Relaxed point defects in P4GeBe2Si (I-42m)

Each is one defect in a periodic cell, named by the atoms that it adds and removes. Nearby atoms may have rearranged, and its site needn't be the most stable one. Unless it was free, the lattice is the bulk crystal's, which may come from another functional.

One interstitial P atom (Be12Ge6P25Si6, charge +2, atomic moments summing to 0.5 μB), loosely relaxed in r2SCAN:
49
Lattice="2.5742 -7.7226 -5.1447 2.5742 7.7226 -5.1447 7.7226 -2.5742 5.1447" pbc="T T T"
Be 5.15 -2.559 -7.717
Be 7.673 0.032 -7.69
P 3.899 1.265 -6.564
P 3.921 -3.851 -6.49
P 6.385 -1.243 -6.531
Si 5.13 0.017 -5.152
Ge 2.615 2.62 -5.193
Ge 7.626 2.591 -5.177
Si 5.093 5.147 -5.174
Si 5.153 -5.139 -5.129
Ge 7.68 -2.548 -5.123
Si 10.177 0.091 -5.088
Ge 2.643 7.664 -5.073
P 3.876 -1.227 -3.75
P 3.876 3.918 -3.756
P 3.887 -6.368 -3.732
P 6.392 -3.88 -3.732
P 11.551 -3.891 -3.731
P 9.013 -1.249 -3.728
P 6.374 1.27 -3.747
Be 2.543 -5.126 -2.588
Be 7.706 -5.128 -2.573
Be 5.122 -2.561 -2.587
Be 10.315 -2.547 -2.596
Be 2.575 0.01 -2.567
Be 7.699 0.031 -2.581
Be 5.108 2.58 -2.603
Be 7.455 5.083 -2.552
Be 10.28 2.597 -2.543
P 9.018 -3.843 -1.457
P 6.43 -6.419 -1.402
P 3.788 -3.793 -1.421
P 1.311 -1.297 -1.425
P 6.456 -1.307 -1.425
P 8.965 1.335 -1.407
P 3.795 1.353 -1.415
P 6.39 3.784 -1.342
P 8.96 -8.988 -1.213
Si 7.784 -2.58 -0.115
Ge 10.285 -5.121 0.009
Ge 5.115 0.031 -0.038
Si 7.746 2.586 0
P 9.042 -1.322 1.345
P 8.945 -6.428 1.393
P 6.495 -3.831 1.352
P 3.726 -1.27 1.358
P 6.449 1.36 1.385
P 6.549 -1.506 1.829
Be 7.839 0.145 2.561

One interstitial P atom (Be12Ge6P25Si6, charge -2, atomic moments summing to 0.4 μB), loosely relaxed in r2SCAN:
49
Lattice="2.5742 -7.7226 -5.1447 2.5742 7.7226 -5.1447 7.7226 -2.5742 5.1447" pbc="T T T"
Be 5.222 -2.556 -7.71
P 6.475 -1.233 -6.52
P 3.952 1.259 -6.549
P 4.097 -3.905 -6.445
Ge 2.638 -2.579 -5.18
Si 5.078 5.063 -5.184
Ge 2.681 -7.619 -5.147
Si 5.309 -5.148 -5.083
Ge 7.809 -2.562 -5.139
Si 5.179 -0.004 -5.134
Ge 7.736 2.573 -5.072
P 11.703 -3.8 -3.767
P 9.124 -1.217 -3.767
P 3.872 3.847 -3.761
P 4.018 -6.367 -3.712
P 6.526 -3.879 -3.717
P 3.933 -1.259 -3.737
P 6.399 1.252 -3.703
P 9.748 -5.88 -3.392
Be 5.213 -7.722 -2.574
Be 2.646 -5.139 -2.58
Be 5.214 -2.598 -2.589
Be 10.357 -2.558 -2.591
Be 2.578 0.014 -2.621
Be 7.768 0.006 -2.597
Be 5.167 2.583 -2.576
Be 7.788 -5.094 -2.532
P 9.057 -8.887 -1.466
P 6.567 -1.365 -1.458
P 9.051 1.335 -1.459
P 3.799 1.367 -1.471
P 6.486 -6.401 -1.369
P 3.88 -3.837 -1.378
P 9.009 -3.752 -1.356
P 1.354 -1.295 -1.409
P 6.53 3.855 -1.424
Ge 4.901 -0.259 -0.25
Si 7.921 2.702 -0.079
Si 7.782 -7.676 -0.032
Si 7.742 -2.535 0.01
Ge 10.3 -0.028 -0.024
P 9.043 -6.449 1.399
P 6.495 -3.787 1.416
P 3.696 -1.476 1.364
P 8.977 -1.297 1.395
P 5.49 0.598 1.694
Be 7.787 -5.118 2.533
Be 5.173 -2.524 2.533
Be 7.938 0.062 2.647

One interstitial Si atom (Be12Ge6P24Si7, charge +4), loosely relaxed in r2SCAN:
49
Lattice="2.5742 -7.7226 -5.1447 2.5742 7.7226 -5.1447 7.7226 -2.5742 5.1447" pbc="T T T"
Be 5.164 -2.551 -7.695
Be 7.706 0.014 -7.697
P 3.972 1.234 -6.575
P 3.918 -3.867 -6.545
P 6.418 -1.252 -6.525
Ge 2.603 -7.682 -5.124
Si 5.133 -5.135 -5.14
Ge 2.586 -2.598 -5.135
Ge 7.736 -2.539 -5.136
Si 5.184 -0.011 -5.139
Ge 2.84 2.584 -5.134
Ge 7.734 2.553 -5.148
P 6.435 -3.894 -3.77
P 3.883 -1.236 -3.763
P 3.923 -6.387 -3.737
P 11.601 -3.834 -3.696
P 9.075 -1.255 -3.735
P 6.403 1.271 -3.735
P 3.951 3.944 -3.68
Be 5.073 -2.651 -2.687
Be 7.745 0.012 -2.678
Be 2.622 -5.132 -2.584
Be 10.308 -2.548 -2.56
Be 5.192 2.587 -2.564
Be 7.626 -5.089 -2.467
Be 2.634 -0.081 -2.483
P 8.981 -8.981 -1.382
P 6.469 -6.491 -1.383
P 9.024 -3.861 -1.419
P 3.86 -3.819 -1.373
P 1.302 -1.327 -1.363
P 3.799 1.375 -1.44
P 6.47 3.885 -1.408
P 6.468 -1.315 -1.31
P 9.01 1.33 -1.297
Si 7.738 -7.712 0.007
Si 7.722 -2.758 -0.004
Si 2.599 -2.568 0.007
Ge 4.925 0.004 0.008
Si 7.737 0.01 -0.009
Si 7.758 2.785 0.008
P 8.985 -1.308 1.3
P 6.485 1.324 1.297
P 9.008 -6.488 1.401
P 6.446 -3.862 1.43
P 3.798 -1.333 1.459
Be 7.83 -5.095 2.471
Be 5.175 -2.549 2.575
Be 7.727 0.01 2.682

One interstitial Si atom (Be12Ge6P24Si7, charge +2), loosely relaxed in r2SCAN:
49
Lattice="2.5742 -7.7226 -5.1447 2.5742 7.7226 -5.1447 7.7226 -2.5742 5.1447" pbc="T T T"
Be 5.208 -2.498 -7.629
P 3.991 1.171 -6.634
P 6.448 -1.228 -6.493
P 3.855 -3.877 -6.426
Ge 2.674 2.487 -5.31
Si 5.196 -5.178 -5.111
Ge 7.736 -2.572 -5.121
Si 5.165 -0.001 -5.133
Si 10.264 0.016 -5.111
Ge 7.71 2.588 -5.14
P 11.512 -3.864 -3.774
P 3.896 3.865 -3.792
P 3.914 -6.398 -3.743
P 6.397 -3.872 -3.734
P 3.884 -1.221 -3.733
P 9.033 -1.25 -3.717
P 6.392 1.276 -3.743
Be 5.164 -7.707 -2.568
Be 2.604 -5.133 -2.602
Be 5.122 -2.563 -2.571
Be 10.272 -2.576 -2.565
Be 7.697 0.002 -2.583
Be 5.131 2.572 -2.585
Be 7.687 -5.113 -2.528
Be 2.576 0.023 -2.549
P 6.46 -6.458 -1.377
P 3.822 -3.826 -1.398
P 8.959 -3.801 -1.376
P 1.317 -1.309 -1.404
P 6.451 -1.309 -1.406
P 3.839 1.335 -1.397
P 8.98 1.319 -1.434
P 6.412 3.874 -1.449
P 8.906 -9.026 -1.334
Si 7.676 2.628 -0.103
Si 2.585 -2.553 -0.019
Si 7.674 -2.561 -0.007
Ge 0.036 0.007 0.004
Ge 5.129 -0.019 -0.017
Ge 10.23 -5.083 0.072
P 8.961 -6.468 1.424
P 6.453 -3.816 1.4
P 3.819 -1.302 1.401
P 8.993 -1.305 1.369
P 6.413 1.384 1.373
Si 8.971 1.259 1.499
Be 5.126 -2.568 2.54
Be 7.719 -5.122 2.559
Be 7.6 -0.074 2.698

One interstitial Si atom (Be12Ge6P24Si7, charge +3, atomic moments summing to 0.5 μB), relaxed in r2SCAN:
49
Lattice="2.5742 -7.7226 -5.1447 2.5742 7.7226 -5.1447 7.7226 -2.5742 5.1447" pbc="T T T"
Be 5.167 -2.559 -7.708
Be 7.709 0.014 -7.691
P 3.971 1.228 -6.568
P 3.924 -3.867 -6.538
P 6.416 -1.256 -6.526
Ge 2.6 -7.679 -5.13
Si 5.141 -5.132 -5.136
Ge 2.587 -2.597 -5.136
Ge 7.733 -2.543 -5.135
Si 5.182 -0.015 -5.139
Ge 2.813 2.565 -5.134
Ge 7.725 2.557 -5.144
P 6.427 -3.885 -3.758
P 3.89 -1.243 -3.758
P 3.924 -6.389 -3.738
P 11.598 -3.836 -3.707
P 9.075 -1.25 -3.744
P 6.4 1.268 -3.741
P 3.952 3.927 -3.693
Be 5.093 -2.624 -2.651
Be 7.743 0.009 -2.676
Be 2.617 -5.136 -2.584
Be 10.309 -2.549 -2.562
Be 5.187 2.581 -2.557
Be 7.647 -5.1 -2.498
Be 2.629 -0.064 -2.508
P 8.981 -8.975 -1.39
P 6.47 -6.48 -1.38
P 9.023 -3.862 -1.416
P 3.853 -3.823 -1.38
P 1.315 -1.319 -1.365
P 3.794 1.373 -1.428
P 6.471 3.883 -1.406
P 6.472 -1.327 -1.34
P 9.009 1.335 -1.32
Si 7.743 -7.71 0.006
Si 7.735 -2.744 -0.007
Si 2.598 -2.572 0.005
Ge 4.945 0.016 -0.001
Si 7.733 0.009 0.001
Si 7.747 2.766 0.009
P 9 -1.329 1.337
P 6.466 1.345 1.333
P 9.003 -6.479 1.407
P 6.453 -3.861 1.426
P 3.796 -1.321 1.446
Be 7.81 -5.106 2.509
Be 5.169 -2.547 2.565
Be 7.733 0.015 2.679

One interstitial Si atom (Be12Ge6P24Si7, charge +1, atomic moments summing to 0.4 μB), loosely relaxed in r2SCAN:
49
Lattice="2.5742 -7.7226 -5.1447 2.5742 7.7226 -5.1447 7.7226 -2.5742 5.1447" pbc="T T T"
Be 5.247 -2.472 -7.645
P 3.991 1.182 -6.637
P 6.464 -1.22 -6.49
P 3.865 -3.871 -6.432
Ge 2.648 2.499 -5.292
Ge 2.601 -7.71 -5.135
Si 5.19 -5.178 -5.118
Ge 7.746 -2.587 -5.128
Si 5.159 0.003 -5.141
Si 10.268 0.009 -5.109
Ge 7.705 2.585 -5.148
P 11.527 -3.882 -3.75
P 3.895 3.877 -3.776
P 3.919 -6.393 -3.741
P 6.405 -3.875 -3.736
P 9.032 -1.258 -3.717
P 3.882 -1.214 -3.738
P 6.387 1.273 -3.744
Be 5.172 -7.708 -2.575
Be 2.605 -5.134 -2.601
Be 5.133 -2.557 -2.58
Be 10.281 -2.58 -2.565
Be 2.563 0.032 -2.564
Be 7.697 0.002 -2.585
Be 5.131 2.578 -2.586
Be 7.699 -5.12 -2.542
P 6.471 -6.46 -1.379
P 3.831 -3.819 -1.413
P 8.955 -3.795 -1.385
P 1.318 -1.3 -1.409
P 6.443 -1.298 -1.399
P 3.824 1.345 -1.42
P 8.981 1.324 -1.447
P 6.435 3.853 -1.441
P 8.9 -9.025 -1.343
Si 7.698 2.589 -0.069
Si 2.583 -2.559 -0.032
Si 7.673 -2.559 -0.01
Ge 5.104 -0.001 -0.015
Ge 10.224 -5.087 0.065
P 8.957 -6.467 1.434
P 6.451 -3.82 1.394
P 3.812 -1.315 1.388
P 8.969 -1.297 1.382
P 6.421 1.358 1.389
Si 8.98 1.265 1.597
Be 5.116 -2.574 2.536
Be 7.716 -5.119 2.562
Be 7.56 -0.089 2.674

One interstitial Ge atom (Be12Ge7P24Si6, charge +2), loosely relaxed in r2SCAN:
49
Lattice="2.5742 -7.7226 -5.1447 2.5742 7.7226 -5.1447 7.7226 -2.5742 5.1447" pbc="T T T"
Be 5.218 -2.505 -7.646
P 3.999 1.137 -6.668
P 6.455 -1.249 -6.513
P 3.851 -3.9 -6.414
Ge 2.692 2.437 -5.347
Si 5.165 -0.033 -5.152
Ge 7.712 2.557 -5.167
Si 5.189 -5.199 -5.125
Ge 7.732 -2.597 -5.14
Si 10.259 -0.006 -5.136
P 3.915 -6.428 -3.763
P 6.397 -3.896 -3.754
P 11.507 -3.858 -3.807
P 6.394 1.248 -3.768
P 3.931 3.829 -3.825
P 9.031 -1.274 -3.744
P 3.886 -1.249 -3.75
Be 5.165 -7.736 -2.595
Be 2.606 -5.156 -2.629
Be 7.679 -5.138 -2.553
Be 5.125 -2.59 -2.595
Be 10.265 -2.598 -2.59
Be 2.575 -0.014 -2.571
Be 7.694 -0.028 -2.609
Be 5.132 2.535 -2.607
P 8.972 1.291 -1.462
P 6.4 3.859 -1.488
P 8.897 -9.05 -1.36
P 6.456 -6.487 -1.406
P 3.825 -3.853 -1.423
P 8.959 -3.835 -1.407
P 1.309 -1.339 -1.43
P 6.446 -1.333 -1.433
P 3.822 1.314 -1.426
Si 2.586 -2.576 -0.053
Ge 5.117 -0.04 -0.053
Si 7.644 2.628 -0.137
Si 7.668 -2.599 -0.044
Ge 0.036 -0.009 -0.027
Ge 10.227 -5.106 0.057
P 8.996 -1.38 1.335
P 6.373 1.363 1.339
P 8.955 -6.493 1.404
P 6.448 -3.844 1.374
P 3.818 -1.328 1.367
Ge 8.991 1.221 1.442
Be 7.711 -5.151 2.535
Be 5.124 -2.589 2.509
Be 7.576 -0.097 2.674

One interstitial Ge atom (Be12Ge7P24Si6, charge +1, atomic moments summing to 0.4 μB), loosely relaxed in r2SCAN:
49
Lattice="2.5742 -7.7226 -5.1447 2.5742 7.7226 -5.1447 7.7226 -2.5742 5.1447" pbc="T T T"
Be 5.236 -2.493 -7.648
P 4.017 1.136 -6.688
P 6.465 -1.241 -6.514
P 3.862 -3.899 -6.42
Si 5.163 -0.03 -5.163
Ge 7.706 2.554 -5.175
Si 5.186 -5.2 -5.132
Ge 7.737 -2.607 -5.148
Si 10.262 -0.012 -5.138
P 3.921 -6.424 -3.761
P 6.403 -3.898 -3.752
P 11.517 -3.872 -3.787
P 3.884 -1.241 -3.753
P 6.388 1.244 -3.769
P 3.92 3.836 -3.812
P 9.03 -1.279 -3.742
Be 5.171 -7.735 -2.596
Be 2.613 -5.153 -2.631
Be 7.692 -5.138 -2.561
Be 5.135 -2.581 -2.6
Be 10.271 -2.602 -2.59
Be 2.568 -0.007 -2.577
Be 7.695 -0.023 -2.61
Be 5.131 2.539 -2.614
P 8.969 1.301 -1.464
P 6.414 3.848 -1.491
P 8.891 -9.046 -1.369
P 6.469 -6.484 -1.408
P 3.834 -3.842 -1.436
P 8.959 -3.826 -1.408
P 1.314 -1.331 -1.433
P 6.449 -1.323 -1.427
P 3.815 1.327 -1.445
Ge 10.394 -0.156 -0.202
Si 2.581 -2.585 -0.059
Ge 5.095 -0.032 -0.052
Si 7.651 2.613 -0.12
Si 7.667 -2.598 -0.039
Ge 0.026 -0.004 -0.026
Ge 10.223 -5.115 0.053
P 6.381 1.346 1.345
P 8.951 -6.496 1.415
P 6.445 -3.85 1.372
P 8.966 -1.374 1.365
P 3.808 -1.339 1.365
Ge 8.997 1.222 1.493
Be 7.709 -5.148 2.543
Be 5.116 -2.592 2.504
Be 7.555 -0.106 2.669

P in place of one Be atom (Be11Ge6P25Si6, charge +3), loosely relaxed in r2SCAN:
48
Lattice="2.5742 -7.7226 -5.1447 2.5742 7.7226 -5.1447 7.7226 -2.5742 5.1447" pbc="T T T"
Be 5.146 -2.56 -7.722
Be 7.746 -0.021 -7.651
P 3.896 -3.892 -6.562
P 6.41 -1.267 -6.535
P 3.852 1.226 -6.507
Si 5.187 -5.084 -5.178
Ge 7.739 -2.588 -5.156
Ge 2.644 -2.529 -5.189
Si 10.276 -0.076 -5.17
Si 5.222 -0.017 -5.117
Ge 7.772 2.513 -5.093
Si 5.086 5.179 -5.107
P 3.921 -6.431 -3.776
P 11.545 -3.913 -3.753
P 3.892 -1.219 -3.751
P 6.422 -3.888 -3.747
P 9.026 -1.262 -3.746
P 6.4 1.265 -3.716
P 3.892 3.893 -3.724
P 2.577 -5.144 -2.564
Be 7.747 -5.144 -2.589
Be 10.287 -2.593 -2.644
Be 5.174 -2.548 -2.649
Be 2.567 0.02 -2.579
Be 7.71 -0.02 -2.568
Be 5.136 2.578 -2.553
Be 7.709 5.134 -2.579
Be 10.267 2.584 -2.505
P 8.981 -8.979 -1.426
P 6.509 -6.46 -1.386
P 3.88 -3.789 -1.361
P 8.989 -3.821 -1.396
P 1.321 -1.299 -1.395
P 6.443 -1.335 -1.388
P 3.812 1.309 -1.385
P 8.95 1.312 -1.394
P 6.467 3.824 -1.403
Si 7.729 -2.568 -0.008
Ge 5.148 0.007 0.003
Ge 10.251 0.066 0.043
Si 7.697 2.567 -0.004
Ge 10.225 5.114 -0.035
P 8.961 -6.43 1.371
P 6.484 -3.826 1.394
P 3.826 -1.314 1.389
P 8.979 -1.321 1.395
P 6.465 1.314 1.396
Be 7.724 0.008 2.553

P in place of one Be atom (Be11Ge6P25Si6, charge +1), loosely relaxed in r2SCAN:
48
Lattice="2.5742 -7.7226 -5.1447 2.5742 7.7226 -5.1447 7.7226 -2.5742 5.1447" pbc="T T T"
Be 5.142 -2.502 -7.721
P 5.11 2.409 -7.679
P 3.935 -3.889 -6.601
P 6.383 -1.168 -6.563
P 3.673 1.337 -6.364
Si 5.306 -5.128 -5.33
Ge 2.643 -2.615 -5.152
Ge 7.71 -2.512 -5.168
Ge 7.759 2.494 -5.154
Ge 2.618 -7.684 -5.142
Si 10.286 -0.065 -5.122
Si 5.123 0.04 -5.132
Si 5.094 5.12 -5.138
P 4.151 -6.358 -3.923
P 6.432 -3.888 -3.82
P 3.886 -1.25 -3.755
P 6.408 1.269 -3.752
P 11.561 -3.821 -3.732
P 9.009 -1.242 -3.715
P 3.862 3.917 -3.699
Be 5.156 -2.602 -2.666
Be 5.203 -7.724 -2.602
Be 7.738 -5.141 -2.603
Be 10.269 -2.557 -2.56
Be 2.568 -0.01 -2.581
Be 5.195 2.606 -2.615
Be 7.692 0 -2.545
Be 10.282 2.551 -2.486
P 3.931 1.29 -1.525
P 8.978 -8.971 -1.377
P 6.529 -6.483 -1.407
P 3.833 -3.854 -1.408
P 8.997 -3.863 -1.367
P 6.464 -1.382 -1.397
P 1.328 -1.318 -1.39
P 6.457 3.875 -1.399
P 8.926 1.334 -1.336
Si 7.724 -2.609 0.02
Ge 5.166 -0.015 -0.034
Si 7.695 2.634 0.015
Ge 10.126 0.047 0.185
P 6.468 -3.878 1.389
P 3.846 -1.352 1.366
P 6.461 1.327 1.385
P 8.966 -6.477 1.45
P 8.869 -1.355 1.516
Be 5.162 -2.584 2.561
Be 7.671 0.025 2.604

P in place of one Be atom (Be11Ge6P25Si6, charge +2, atomic moments summing to 0.4 μB), loosely relaxed in r2SCAN:
48
Lattice="2.5742 -7.7226 -5.1447 2.5742 7.7226 -5.1447 7.7226 -2.5742 5.1447" pbc="T T T"
Be 5.145 -2.542 -7.716
P 5.107 2.516 -7.708
P 3.911 -3.898 -6.568
P 6.405 -1.231 -6.543
P 3.76 1.268 -6.429
Si 5.245 -5.122 -5.243
Ge 2.643 -2.559 -5.173
Ge 7.731 -2.563 -5.158
Si 10.28 -0.061 -5.145
Si 5.179 0.004 -5.125
Ge 7.761 2.519 -5.129
Si 5.093 5.165 -5.118
P 4.065 -6.434 -3.861
P 6.422 -3.892 -3.778
P 11.555 -3.876 -3.742
P 9.02 -1.253 -3.735
P 3.892 -1.234 -3.749
P 6.413 1.265 -3.742
P 3.881 3.906 -3.719
Be 7.74 -5.144 -2.596
Be 5.164 -2.575 -2.649
Be 10.279 -2.578 -2.609
Be 2.567 0.009 -2.581
Be 7.707 -0.01 -2.559
Be 5.169 2.588 -2.594
Be 7.721 5.137 -2.577
Be 5.194 -7.744 -2.546
Be 10.265 2.583 -2.498
P 3.875 1.306 -1.458
P 8.976 -8.976 -1.392
P 6.513 -6.467 -1.395
P 3.839 -3.81 -1.382
P 8.991 -3.839 -1.386
P 6.454 -1.353 -1.393
P 1.321 -1.305 -1.394
P 8.944 1.321 -1.368
P 6.464 3.84 -1.403
Si 7.723 -2.589 0.003
Ge 5.156 -0.001 -0.014
Si 7.698 2.596 0.007
Ge 10.283 5.148 -0.01
Ge 10.199 0.051 0.107
P 8.943 -6.416 1.401
P 6.467 -3.843 1.391
P 3.844 -1.331 1.383
P 8.923 -1.334 1.448
P 6.464 1.319 1.393
Be 7.696 0.012 2.582

Be in place of one P atom (Be13Ge6P23Si6, charge +1), loosely relaxed in r2SCAN:
48
Lattice="2.5742 -7.7226 -5.1447 2.5742 7.7226 -5.1447 7.7226 -2.5742 5.1447" pbc="T T T"
Be 5.132 -2.595 -7.728
Be 7.91 -0.199 -7.478
Be 4.919 2.782 -7.459
P 3.916 -3.909 -6.524
P 6.366 -1.255 -6.537
P 3.874 1.216 -6.535
Ge 2.622 -2.556 -5.159
Si 5.227 -5.075 -5.07
Ge 7.765 -2.562 -5.145
Si 5.143 0.003 -5.114
Ge 7.718 2.569 -5.122
Si 5.107 5.149 -5.147
Ge 12.8 -2.639 -5.049
Be 3.82 -6.376 -4.071
P 9.06 -1.235 -3.757
P 11.482 -3.967 -3.73
P 6.47 -3.82 -3.717
P 3.889 -1.244 -3.718
P 6.4 1.258 -3.74
P 3.89 3.88 -3.748
Be 7.755 -5.131 -2.582
Be 10.277 -2.598 -2.59
Be 5.169 -2.545 -2.568
Be 7.717 -0.009 -2.582
Be 5.136 2.569 -2.572
Be 7.716 5.123 -2.552
Be 2.556 0.006 -2.536
Be 10.29 2.557 -2.539
P 8.979 -9.011 -1.397
P 6.483 -6.433 -1.4
P 3.85 -3.819 -1.389
P 8.984 -3.83 -1.378
P 1.285 -1.322 -1.374
P 6.472 -1.311 -1.374
P 3.824 1.337 -1.371
P 8.961 1.294 -1.396
P 6.458 3.809 -1.395
Si 7.741 -7.749 -0.022
Si 7.719 -2.585 0.009
Ge 5.14 0.01 -0.001
Ge 10.272 -0.001 0.019
Si 7.697 2.537 0.004
P 9.015 -6.484 1.341
P 6.47 -3.843 1.402
P 3.804 -1.319 1.37
P 8.971 -1.331 1.411
P 6.456 1.292 1.41
Be 7.728 -0.017 2.595

Be in place of one P atom (Be13Ge6P23Si6, charge +3), loosely relaxed in r2SCAN:
48
Lattice="2.5742 -7.7226 -5.1447 2.5742 7.7226 -5.1447 7.7226 -2.5742 5.1447" pbc="T T T"
Be 5.08 -0.014 -7.922
Be 5.152 -2.552 -7.785
Be 7.906 -0.134 -7.546
Be 5.017 2.753 -7.548
P 3.868 -3.868 -6.579
P 6.378 -1.212 -6.52
P 3.927 1.237 -6.518
Si 5.36 -4.94 -5.385
Ge 2.748 -7.55 -5.07
Ge 7.807 -2.599 -5.133
Ge 2.593 -2.532 -5.147
Si 5.165 0.028 -5.057
P 11.534 -3.919 -3.847
P 9.073 -1.223 -3.762
P 3.918 3.909 -3.777
P 6.403 -3.877 -3.744
P 3.896 -1.248 -3.731
P 6.438 1.287 -3.727
Be 7.761 -5.137 -2.607
Be 10.3 -2.6 -2.609
Be 5.157 -2.544 -2.58
Be 2.567 0.005 -2.604
Be 7.73 -0.002 -2.585
Be 5.162 2.606 -2.605
P 9.045 -8.95 -1.373
P 6.492 -6.415 -1.4
P 3.876 -3.81 -1.389
P 8.993 -3.822 -1.412
P 1.345 -1.259 -1.36
P 6.483 -1.308 -1.412
P 3.846 1.287 -1.423
P 8.994 1.337 -1.45
P 6.483 3.847 -1.443
Si 7.691 2.536 -0.082
Si 7.761 -7.705 -0.022
Ge 5.179 -5.12 0.024
Si 7.737 -2.559 -0.03
Si 2.591 -2.542 -0.015
Ge 5.188 0.004 -0.004
Ge 10.24 0.075 0.019
P 9.009 -6.445 1.372
P 6.507 -3.799 1.388
P 3.851 -1.302 1.381
P 8.993 -1.315 1.369
P 6.483 1.334 1.372
Be 7.731 0.002 2.52
Be 7.748 -5.091 2.593
Be 5.212 -2.553 2.59

Be in place of one P atom (Be13Ge6P23Si6, charge -3), relaxed in r2SCAN:
48
Lattice="2.5742 -7.7226 -5.1447 2.5742 7.7226 -5.1447 7.7226 -2.5742 5.1447" pbc="T T T"
Be 5.129 -2.581 -7.722
P 6.446 -1.237 -6.6
P 3.93 1.292 -6.609
P 3.93 -3.917 -6.498
Ge 2.589 -2.592 -5.151
Si 5.17 0.01 -5.222
Ge 7.675 -2.599 -5.123
Ge 2.694 -7.589 -4.94
Si 5.027 -5.278 -4.941
P 11.535 -3.909 -3.775
P 9.046 -1.257 -3.757
P 3.912 -1.23 -3.781
P 6.394 1.256 -3.773
P 3.878 3.882 -3.755
P 6.387 -3.926 -3.713
Be 3.872 -6.433 -3.563
Be 5.199 -7.766 -2.58
Be 7.711 -5.154 -2.555
Be 2.546 -5.093 -2.59
Be 5.15 -2.579 -2.577
Be 10.307 -2.577 -2.594
Be 7.721 -0.005 -2.59
Be 5.122 2.56 -2.568
Be 2.574 -0.013 -2.543
P 8.973 -8.995 -1.361
P 6.473 -6.504 -1.398
P 3.8 -3.828 -1.41
P 8.986 -3.815 -1.384
P 1.303 -1.315 -1.368
P 6.47 -1.317 -1.388
P 3.8 1.339 -1.355
P 8.967 1.317 -1.396
P 6.456 3.821 -1.392
Si 7.744 -7.716 0
Ge 5.151 -5.154 -0.037
Si 2.568 -2.57 -0.009
Si 7.719 -2.574 0.02
Ge 10.28 -0.052 -0.004
Ge 5.11 -0.009 0.006
Si 7.709 2.57 0.005
P 8.972 -6.437 1.415
P 6.46 -3.829 1.398
P 3.834 -1.351 1.415
P 8.937 -1.33 1.449
P 6.452 1.309 1.397
Be 7.735 -5.131 2.577
Be 5.152 -2.567 2.578
Be 7.697 0.007 2.624

Be in place of one P atom (Be13Ge6P23Si6, charge +2, atomic moments summing to 0.5 μB), loosely relaxed in r2SCAN:
48
Lattice="2.5742 -7.7226 -5.1447 2.5742 7.7226 -5.1447 7.7226 -2.5742 5.1447" pbc="T T T"
Be 5.081 -0.044 -7.941
Be 5.13 -2.564 -7.772
Be 7.897 -0.121 -7.561
Be 5.025 2.757 -7.561
P 3.905 -3.867 -6.571
P 6.381 -1.207 -6.53
P 3.937 1.237 -6.531
Si 5.183 -5.119 -5.216
Ge 2.616 -2.54 -5.178
Ge 7.793 -2.627 -5.124
Si 5.173 0.028 -5.065
Ge 2.776 -7.529 -5.042
P 11.51 -3.934 -3.852
P 6.399 -3.879 -3.768
P 9.071 -1.221 -3.782
P 3.921 3.912 -3.774
P 3.901 -1.246 -3.739
P 6.442 1.293 -3.734
Be 7.756 -5.115 -2.617
Be 10.296 -2.599 -2.621
Be 5.179 -2.546 -2.593
Be 2.597 0.02 -2.586
Be 7.738 0.002 -2.592
Be 5.161 2.596 -2.592
P 9.061 -8.948 -1.367
P 6.499 -6.409 -1.414
P 3.876 -3.797 -1.397
P 8.996 -3.815 -1.411
P 6.485 -1.302 -1.412
P 1.348 -1.249 -1.361
P 3.855 1.329 -1.426
P 8.998 1.341 -1.449
P 6.493 3.848 -1.443
Si 7.683 2.529 -0.07
Si 7.766 -7.701 -0.029
Ge 5.176 -5.121 0.012
Si 2.586 -2.537 -0.014
Si 7.747 -2.545 -0.031
Ge 5.168 0.023 -0.033
Ge 10.247 0.074 0.021
P 9.015 -6.435 1.361
P 6.507 -3.792 1.376
P 3.857 -1.296 1.376
P 9.001 -1.308 1.379
P 6.47 1.324 1.375
Be 7.744 0.03 2.54
Be 7.752 -5.081 2.591
Be 5.218 -2.547 2.594

Be in place of one Si atom (Be13Ge6P24Si5, charge -2), relaxed in r2SCAN:
48
Lattice="2.5742 -7.7226 -5.1447 2.5742 7.7226 -5.1447 7.7226 -2.5742 5.1447" pbc="T T T"
Ge 5.155 -0.002 -10.277
Be 5.186 -2.558 -7.703
Be 7.704 -0.033 -7.695
Be 5.11 2.556 -7.695
P 3.894 -3.88 -6.529
P 6.357 -1.212 -6.51
P 3.936 1.202 -6.513
Ge 7.685 -2.528 -5.19
Be 5.147 -0.003 -5.161
Ge 2.628 2.536 -5.191
Si 5.151 -5.151 -5.148
Ge 2.608 -2.527 -5.098
Si 10.289 0.008 -5.141
Ge 7.676 2.53 -5.103
Si 5.153 5.136 -5.148
P 6.404 -3.884 -3.756
P 9.036 -1.256 -3.76
P 3.943 -1.203 -3.784
P 6.354 1.2 -3.786
P 3.892 3.891 -3.754
P 3.897 -6.398 -3.737
P 11.55 -3.892 -3.738
Be 7.716 -5.144 -2.575
Be 5.114 -2.558 -2.597
Be 10.308 -2.535 -2.564
Be 2.589 -0.029 -2.605
Be 7.708 0.035 -2.606
Be 5.184 2.557 -2.608
Be 10.292 2.571 -2.576
P 8.978 -8.977 -1.388
P 6.461 -6.464 -1.391
P 3.835 -3.836 -1.394
P 8.985 -3.828 -1.4
P 1.322 -1.318 -1.394
P 6.48 -1.322 -1.411
P 3.83 1.321 -1.409
P 8.981 1.31 -1.385
P 6.459 3.832 -1.39
Si 7.73 -2.576 -0.006
Ge 5.152 -0.006 -0.018
Si 7.728 2.582 -0.009
P 8.983 -6.462 1.389
P 6.467 -3.831 1.386
P 3.831 -1.314 1.392
P 8.983 -1.309 1.387
P 6.471 1.32 1.39
Be 5.149 -2.579 2.568
Be 7.733 0.004 2.575
